Relaxed structures: Fm-3m NaCl(100) on P43212 ZnP2(001)

8 cells of NaCl(100) on 5 of ZnP2(001), with [010] along [120]; the film is strained by +1.4% and +1.4% in the plane and −0.3% along its normal. The learned potential PET-MAD placed the film on the substrate, for up to three pairs of terminations. DFT then relaxed up to 6 Å on each side of the interface, with the rest of the substrate held and the rest of the film rigid, and the same atoms of each slab alone.

The interface (56 Cl, 56 Na, 80 P and 40 Zn atoms), relaxed in r2SCAN+rVV10:
232
Lattice="5.0366 10.0732 0 -10.0732 5.0366 0 0 0 50.4" pbc="T T F"
P -1.407 1.012 7.245
P -6.443 6.048 7.245
P -1.407 6.048 7.245
P -6.443 11.085 7.245
P -1.407 11.085 7.245
Zn -8.041 4.403 7.653
Zn -3.005 4.403 7.653
Zn 2.032 4.403 7.653
Zn -3.005 9.44 7.653
Zn 2.032 9.44 7.653
P -2.405 2.392 8.595
P -10.039 5.072 8.64
P -5.003 5.072 8.64
P 0.034 5.072 8.64
P -7.441 7.429 8.595
P -2.405 7.429 8.595
P 2.632 7.429 8.595
P -5.003 10.109 8.64
P 0.034 10.109 8.64
P -2.405 12.465 8.595
P -9.102 6.626 9.838
P -4.066 6.626 9.838
P 0.971 6.626 9.838
P -4.066 11.663 9.838
P 0.971 11.663 9.838
Zn -5.735 3.268 9.985
Zn -0.698 3.268 9.985
Zn -5.735 8.305 9.985
Zn -0.698 8.305 9.985
Zn -5.735 13.341 9.985
Zn -8.33 5.718 11.837
Zn -3.293 5.718 11.837
Zn 1.743 5.718 11.837
Zn -3.293 10.755 11.837
Zn 1.743 10.755 11.837
P -6.642 4.037 11.991
P -1.606 4.037 11.991
P -6.642 9.074 11.991
P -1.606 9.074 11.991
P 3.431 9.074 11.991
P -2.477 2.422 13.22
P -5.078 4.94 13.185
P -0.042 4.94 13.185
P -7.513 7.459 13.22
P -2.477 7.459 13.22
P 2.56 7.459 13.22
P -5.078 9.977 13.185
P -0.042 9.977 13.185
P -2.477 12.495 13.22
P -5.078 15.014 13.185
P -0.913 1.519 14.414
P -5.949 6.556 14.414
P -0.913 6.556 14.414
P -5.949 11.592 14.414
P -0.913 11.592 14.414
Zn -4.262 3.2 14.568
Zn 0.775 3.2 14.568
Zn -4.262 8.236 14.568
Zn 0.775 8.236 14.568
Zn -4.262 13.273 14.568
Zn -6.873 5.811 16.429
Zn -1.837 5.811 16.429
Zn -6.873 10.848 16.429
Zn -1.837 10.848 16.429
Zn 3.2 10.848 16.429
P -3.518 4.124 16.583
P 1.519 4.124 16.583
P -3.518 9.16 16.583
P 1.519 9.161 16.583
P -3.518 14.197 16.583
P -2.615 2.56 17.777
P -5.133 4.995 17.812
P -0.096 4.995 17.812
P -7.651 7.597 17.777
P -2.615 7.597 17.777
P 2.422 7.597 17.777
P -5.133 10.032 17.812
P -0.096 10.032 17.812
P 4.94 10.032 17.812
P -2.615 12.633 17.777
P -6.023 3.422 19.006
P -1.004 3.432 19.014
P -6.03 8.46 19.006
P -0.994 8.467 19.024
P 4.035 8.466 19.013
Zn 0.676 1.751 19.139
Zn -4.35 6.776 19.161
Zn 0.685 6.776 19.161
Zn -4.349 11.817 19.157
Zn 0.691 11.802 19.178
Zn -1.766 4.34 21.032
Zn -6.765 4.361 21.003
Zn -6.783 9.38 21.008
Zn 3.261 9.377 21.024
P -8.458 6.026 21.118
Zn -1.716 9.386 21.068
P -3.453 6.042 21.192
P 1.605 6.007 21.173
P -3.407 11.066 21.156
P 1.566 11.064 21.231
P -10.013 5.098 22.298
P -4.981 10.141 22.334
P 0.056 5.05 22.364
P -5.004 5.116 22.395
P 2.471 7.629 22.431
P -7.654 7.664 22.376
P -2.573 12.712 22.387
P -2.594 2.632 22.455
P -2.637 7.675 22.451
P 0.054 10.137 22.497
Zn -0.61 7.044 23.341
Zn -5.758 7.037 23.545
Zn -0.67 1.88 23.56
Zn -5.63 12.027 23.558
Zn -0.686 12.115 23.611
P -4.017 13.717 23.631
P 1.012 3.565 23.706
P -4.018 3.65 23.721
P -4.054 8.709 23.733
P 1.072 8.597 23.764
Cl -0.999 0.613 26.032
Cl -7.038 6.555 26.112
Cl -5.112 11.618 26.215
Cl -1.208 12.65 26.264
Na 2.509 8.075 26.434
Na -2.546 10.19 26.399
Na -3.523 14.258 26.358
Na 0.361 3.039 26.545
Na -4.619 5.187 26.462
Na -6.112 9.101 26.477
Na 1.469 11.716 26.471
Cl -2.136 4.101 26.696
Cl 1.469 5.542 26.651
Na -1.025 6.657 26.756
Cl -3.546 7.68 26.78
Cl 0.022 9.269 26.762
Cl -3.598 14.197 29.136
Na -4.902 11.675 29.226
Na -1.097 12.847 29.238
Cl 0.298 2.807 29.288
Cl -4.879 5.26 29.285
Na 1.485 5.42 29.33
Na -7.286 6.596 29.256
Cl 2.749 7.986 29.262
Cl -6.113 9.132 29.275
Cl -2.435 10.434 29.297
Na 3.987 10.462 29.251
Cl 1.473 11.681 29.28
Na -2.28 4.105 29.351
Cl -1.039 6.627 29.434
Na -3.592 7.848 29.389
Na 0.148 9.185 29.38
Na 0.192 2.85 32.076
Cl -2.326 4.109 32.076
Na -4.844 5.368 32.076
Cl 1.452 5.368 32.076
Cl -7.362 6.628 32.076
Na -1.067 6.628 32.076
Cl -3.585 7.887 32.076
Na 2.711 7.887 32.076
Na -6.103 9.146 32.076
Cl 0.192 9.146 32.076
Na -2.326 10.405 32.076
Cl 3.97 10.405 32.076
Cl -4.844 11.664 32.076
Na 1.452 11.664 32.076
Cl -1.067 12.923 32.076
Na -3.585 14.182 32.076
Cl 0.192 2.85 34.843
Na -2.326 4.109 34.843
Cl -4.844 5.368 34.843
Na 1.452 5.368 34.843
Na -7.362 6.628 34.843
Cl -1.067 6.628 34.843
Na -3.585 7.887 34.843
Cl 2.711 7.887 34.843
Cl -6.103 9.146 34.843
Na 0.192 9.146 34.843
Cl -2.326 10.405 34.843
Na 3.97 10.405 34.843
Na -4.844 11.664 34.843
Cl 1.452 11.664 34.843
Na -1.067 12.923 34.843
Cl -3.585 14.182 34.843
Na 0.192 2.85 37.609
Cl -2.326 4.109 37.609
Na -4.844 5.368 37.609
Cl 1.452 5.368 37.609
Cl -7.362 6.628 37.609
Na -1.067 6.628 37.609
Cl -3.585 7.887 37.609
Na 2.711 7.887 37.609
Na -6.103 9.146 37.609
Cl 0.192 9.146 37.609
Na -2.326 10.405 37.609
Cl 3.97 10.405 37.609
Cl -4.844 11.664 37.609
Na 1.452 11.664 37.609
Cl -1.067 12.923 37.609
Na -3.585 14.182 37.609
Cl 0.194 2.849 40.365
Na -2.313 4.114 40.394
Cl -4.843 5.367 40.365
Na 1.464 5.373 40.394
Na -7.35 6.632 40.394
Cl -1.066 6.626 40.365
Na -3.572 7.891 40.394
Cl 2.712 7.885 40.365
Cl -6.102 9.144 40.365
Na 0.205 9.15 40.394
Cl -2.325 10.403 40.365
Na 3.982 10.41 40.394
Na -4.832 11.669 40.394
Cl 1.453 11.662 40.365
Na -1.054 12.928 40.394
Cl -3.584 14.181 40.365
Na 0.197 2.848 43.09
Na -4.839 5.367 43.09
Na -1.062 6.626 43.09
Na 2.716 7.885 43.09
Na -6.098 9.144 43.09
Na -2.321 10.403 43.09
Na 1.456 11.662 43.09
Na -3.58 14.181 43.09
Cl -2.323 4.106 43.194
Cl 1.455 5.365 43.194
Cl -7.359 6.624 43.194
Cl -3.582 7.883 43.194
Cl 0.196 9.143 43.194
Cl 3.973 10.402 43.194
Cl -4.841 11.661 43.194
Cl -1.064 12.92 43.194

The strained slab of Fm-3m NaCl(100) alone (56 Cl and 56 Na atoms), relaxed in r2SCAN+rVV10:
112
Lattice="5.0366 10.0732 0 -10.0732 5.0366 0 0 0 30.24" pbc="T T F"
Cl -2.331 4.104 6.774
Cl 1.445 5.363 6.773
Cl -7.368 6.622 6.774
Cl -3.589 7.882 6.771
Cl 0.187 9.141 6.777
Cl 3.963 10.4 6.772
Cl -4.849 11.657 6.771
Cl -1.071 12.916 6.774
Na 0.183 2.844 6.876
Na -4.847 5.366 6.876
Na -1.066 6.618 6.876
Na 2.707 7.881 6.879
Na -6.103 9.133 6.879
Na -2.328 10.399 6.878
Na 1.445 11.657 6.876
Na -3.591 14.178 6.878
Cl 0.184 2.847 9.597
Na -2.332 4.105 9.562
Cl -4.851 5.367 9.595
Na 1.449 5.365 9.562
Na -7.368 6.624 9.561
Cl -1.075 6.625 9.598
Na -3.589 7.886 9.561
Cl 2.704 7.883 9.595
Cl -6.11 9.142 9.595
Na 0.188 9.141 9.562
Cl -2.334 10.402 9.599
Na 3.964 10.4 9.561
Na -4.849 11.661 9.56
Cl 1.445 11.662 9.597
Na -1.07 12.924 9.563
Cl -3.593 14.179 9.594
Na 0.185 2.85 12.351
Cl -2.333 4.109 12.351
Na -4.851 5.369 12.351
Cl 1.444 5.369 12.351
Cl -7.37 6.628 12.351
Na -1.074 6.628 12.351
Cl -3.592 7.887 12.351
Na 2.703 7.887 12.351
Na -6.111 9.146 12.351
Cl 0.185 9.146 12.351
Na -2.333 10.405 12.351
Cl 3.963 10.405 12.351
Cl -4.851 11.665 12.351
Na 1.444 11.665 12.351
Cl -1.074 12.924 12.351
Na -3.592 14.183 12.351
Cl 0.185 2.85 15.118
Na -2.333 4.109 15.118
Cl -4.851 5.369 15.118
Na 1.444 5.369 15.118
Na -7.37 6.628 15.118
Cl -1.074 6.628 15.118
Na -3.592 7.887 15.118
Cl 2.703 7.887 15.118
Cl -6.111 9.146 15.118
Na 0.185 9.146 15.118
Cl -2.333 10.405 15.118
Na 3.963 10.405 15.118
Na -4.851 11.665 15.118
Cl 1.444 11.665 15.118
Na -1.074 12.924 15.118
Cl -3.592 14.183 15.118
Na 0.185 2.85 17.885
Cl -2.333 4.109 17.885
Na -4.851 5.369 17.885
Cl 1.444 5.369 17.885
Cl -7.37 6.628 17.885
Na -1.074 6.628 17.885
Cl -3.592 7.887 17.885
Na 2.703 7.887 17.885
Na -6.111 9.146 17.885
Cl 0.185 9.146 17.885
Na -2.333 10.405 17.885
Cl 3.963 10.405 17.885
Cl -4.851 11.665 17.885
Na 1.444 11.665 17.885
Cl -1.074 12.924 17.885
Na -3.592 14.183 17.885
Cl 0.186 2.849 20.64
Cl -4.85 5.367 20.64
Cl -1.073 6.626 20.64
Cl 2.705 7.886 20.64
Cl -6.11 9.145 20.64
Cl -2.332 10.404 20.64
Cl 1.445 11.663 20.64
Cl -3.591 14.181 20.64
Na -2.321 4.114 20.669
Na 1.457 5.373 20.669
Na -7.357 6.633 20.669
Na -3.58 7.892 20.669
Na 0.198 9.151 20.669
Na 3.975 10.41 20.669
Na -4.839 11.669 20.669
Na -1.061 12.928 20.669
Na 0.19 2.849 23.365
Na -4.846 5.367 23.365
Na -1.069 6.626 23.365
Na 2.708 7.885 23.365
Na -6.106 9.145 23.365
Na -2.328 10.404 23.365
Na 1.449 11.663 23.365
Na -3.587 14.181 23.365
Cl -2.33 4.106 23.469
Cl 1.448 5.365 23.469
Cl -7.367 6.625 23.469
Cl -3.589 7.884 23.469
Cl 0.188 9.143 23.469
Cl 3.966 10.402 23.469
Cl -4.848 11.661 23.469
Cl -1.071 12.92 23.469
